Relaxed surfaces of Zr3ZnO (Cmcm)

Miller indices refer to the conventional cell with roughly a = 3.4 Å, b = 11.3 Å, c = 9.0 Å. A slab's termination, or an adsorbate's site, needn't be the most stable one. Unless it was free, the lattice is the bulk crystal's, which may come from another functional.

A (130) slab (8 O, 8 Zn and 24 Zr atoms), relaxed in r2SCAN:
40
Lattice="7.5961 0 0 0 8.8477 0 0 0 23.7941" pbc="T T F"
Zn 2.036 6.636 7.565
Zr 4.789 6.636 7.907
Zr 7.441 4.822 7.961
Zr 7.441 8.449 7.961
O 5.271 0.012 8.059
O 5.271 4.412 8.059
Zn 0.844 2.212 8.36
Zr 3.09 0.466 8.508
Zr 3.09 3.958 8.508
Zr 5.649 2.212 8.616
Zn 7.432 6.636 10.015
Zr 2.638 6.636 10.27
Zr 5.256 4.83 10.384
Zr 5.256 8.441 10.384
O 3.007 0.028 10.689
O 3.007 4.396 10.689
Zr 0.776 0.47 10.803
Zr 0.776 3.954 10.803
Zr 3.492 2.212 11.082
Zn 6.23 2.212 11.288
Zn 5.132 6.636 12.506
Zr 0.274 6.636 12.712
Zr 2.991 4.893 12.991
Zr 2.991 8.378 12.991
O 0.76 4.452 13.105
O 0.76 8.82 13.105
Zr 6.107 0.406 13.41
Zr 6.107 4.017 13.41
Zr 1.128 2.212 13.524
Zn 3.931 2.212 13.78
Zr 5.714 6.636 15.178
Zr 0.677 4.89 15.286
Zr 0.677 8.382 15.286
Zn 2.922 6.636 15.434
O 6.092 4.436 15.735
O 6.092 8.836 15.735
Zr 3.922 0.399 15.833
Zr 3.922 4.025 15.833
Zr 6.574 2.212 15.887
Zn 1.73 2.212 16.229

A (130) slab with H added as an adsorbate (1 H, 8 O, 8 Zn and 24 Zr atoms), relaxed in r2SCAN with the first 20 atoms held:
41
Lattice="7.5961 0 0 0 8.8477 0 0 0 23.7941" pbc="T T F"
Zn 2.036 6.636 6.315
Zr 7.441 4.822 6.711
Zr 4.789 6.636 6.657
Zr 7.441 8.449 6.711
O 5.271 0.012 6.809
O 5.271 4.412 6.809
Zn 0.844 2.212 7.11
Zr 3.09 0.466 7.258
Zr 3.09 3.958 7.258
Zr 5.649 2.212 7.366
Zn 7.432 6.636 8.765
Zr 2.638 6.636 9.02
Zr 5.256 4.83 9.134
Zr 5.256 8.441 9.134
O 3.007 0.028 9.439
O 3.007 4.396 9.439
Zr 0.776 0.47 9.553
Zr 0.776 3.954 9.553
Zr 3.492 2.212 9.832
Zn 6.23 2.212 10.038
Zn 5.139 6.635 11.281
Zr 0.275 6.635 11.463
Zr 2.989 4.887 11.733
Zr 2.989 8.384 11.733
O 0.764 4.455 11.867
O 0.764 8.816 11.866
Zr 6.111 0.413 12.17
Zr 6.112 4.011 12.17
Zr 1.124 2.212 12.254
Zn 3.92 2.212 12.534
Zr 5.752 6.636 13.968
Zr 0.693 8.354 14.05
Zr 0.693 4.917 14.05
Zn 2.961 6.636 14.137
O 6.072 0.035 14.475
O 6.072 4.389 14.476
Zr 3.915 0.389 14.585
Zr 6.609 2.212 14.642
Zr 3.915 4.035 14.585
Zn 1.762 2.212 14.95
H 7.565 6.636 15.043

A (130) slab with H added as an adsorbate (1 H, 8 O, 8 Zn and 24 Zr atoms), relaxed in r2SCAN with the first 20 atoms held:
41
Lattice="7.5961 0 0 0 8.8477 0 0 0 23.7941" pbc="T T F"
Zn 2.036 6.636 6.315
Zr 7.441 4.822 6.711
Zr 4.789 6.636 6.657
Zr 7.441 8.449 6.711
O 5.271 0.012 6.809
O 5.271 4.412 6.809
Zn 0.844 2.212 7.11
Zr 3.09 0.466 7.258
Zr 3.09 3.958 7.258
Zr 5.649 2.212 7.366
Zn 7.432 6.636 8.765
Zr 2.638 6.636 9.02
Zr 5.256 4.83 9.134
Zr 5.256 8.441 9.134
O 3.007 0.028 9.439
O 3.007 4.396 9.439
Zr 0.776 0.47 9.553
Zr 0.776 3.954 9.553
Zr 3.492 2.212 9.832
Zn 6.23 2.212 10.038
Zn 5.12 6.636 11.262
Zr 0.266 6.636 11.47
Zr 2.98 4.891 11.743
Zr 2.98 8.381 11.743
O 0.754 4.452 11.859
O 0.754 8.82 11.86
Zr 6.11 0.4 12.159
Zr 1.142 2.212 12.248
Zr 6.11 4.024 12.159
Zn 3.943 2.212 12.513
Zr 5.687 6.636 13.938
Zr 0.672 4.869 14.045
Zr 0.673 8.402 14.045
Zn 2.908 6.636 14.179
O 6.092 4.45 14.479
O 6.092 8.822 14.479
Zr 3.915 0.437 14.611
Zr 6.531 2.212 14.634
Zr 3.915 3.987 14.611
Zn 1.687 2.212 14.931
H 4.69 2.212 15.594

A (130) slab with H added as an adsorbate (1 H, 8 O, 8 Zn and 24 Zr atoms), relaxed in r2SCAN with the first 20 atoms held:
41
Lattice="7.5961 0 0 0 8.8477 0 0 0 23.7941" pbc="T T F"
Zn 2.036 6.636 6.315
Zr 7.441 4.822 6.711
Zr 4.789 6.636 6.657
Zr 7.441 8.449 6.711
O 5.271 0.012 6.809
O 5.271 4.412 6.809
Zn 0.844 2.212 7.11
Zr 3.09 0.466 7.258
Zr 3.09 3.958 7.258
Zr 5.649 2.212 7.366
Zn 7.432 6.636 8.765
Zr 2.638 6.636 9.02
Zr 5.256 4.83 9.134
Zr 5.256 8.441 9.134
O 3.007 0.028 9.439
O 3.007 4.396 9.439
Zr 0.776 0.47 9.553
Zr 0.776 3.954 9.553
Zr 3.492 2.212 9.832
Zn 6.23 2.212 10.038
Zn 5.127 6.636 11.227
Zr 0.263 6.636 11.446
Zr 2.994 4.893 11.749
Zr 2.994 8.378 11.749
O 0.751 4.453 11.85
O 0.751 8.818 11.85
Zr 6.084 0.415 12.158
Zr 6.084 4.009 12.158
Zr 1.103 2.212 12.257
Zn 3.89 2.212 12.59
Zr 5.676 6.636 13.9
Zr 0.633 4.901 14.024
Zr 0.633 8.371 14.024
Zn 2.791 6.636 14.134
O 6.096 4.429 14.486
O 6.096 8.843 14.486
Zr 3.938 0.36 14.629
Zr 6.565 2.212 14.627
Zr 3.938 4.064 14.629
Zn 1.763 2.212 14.934
H 4.159 6.636 15.277
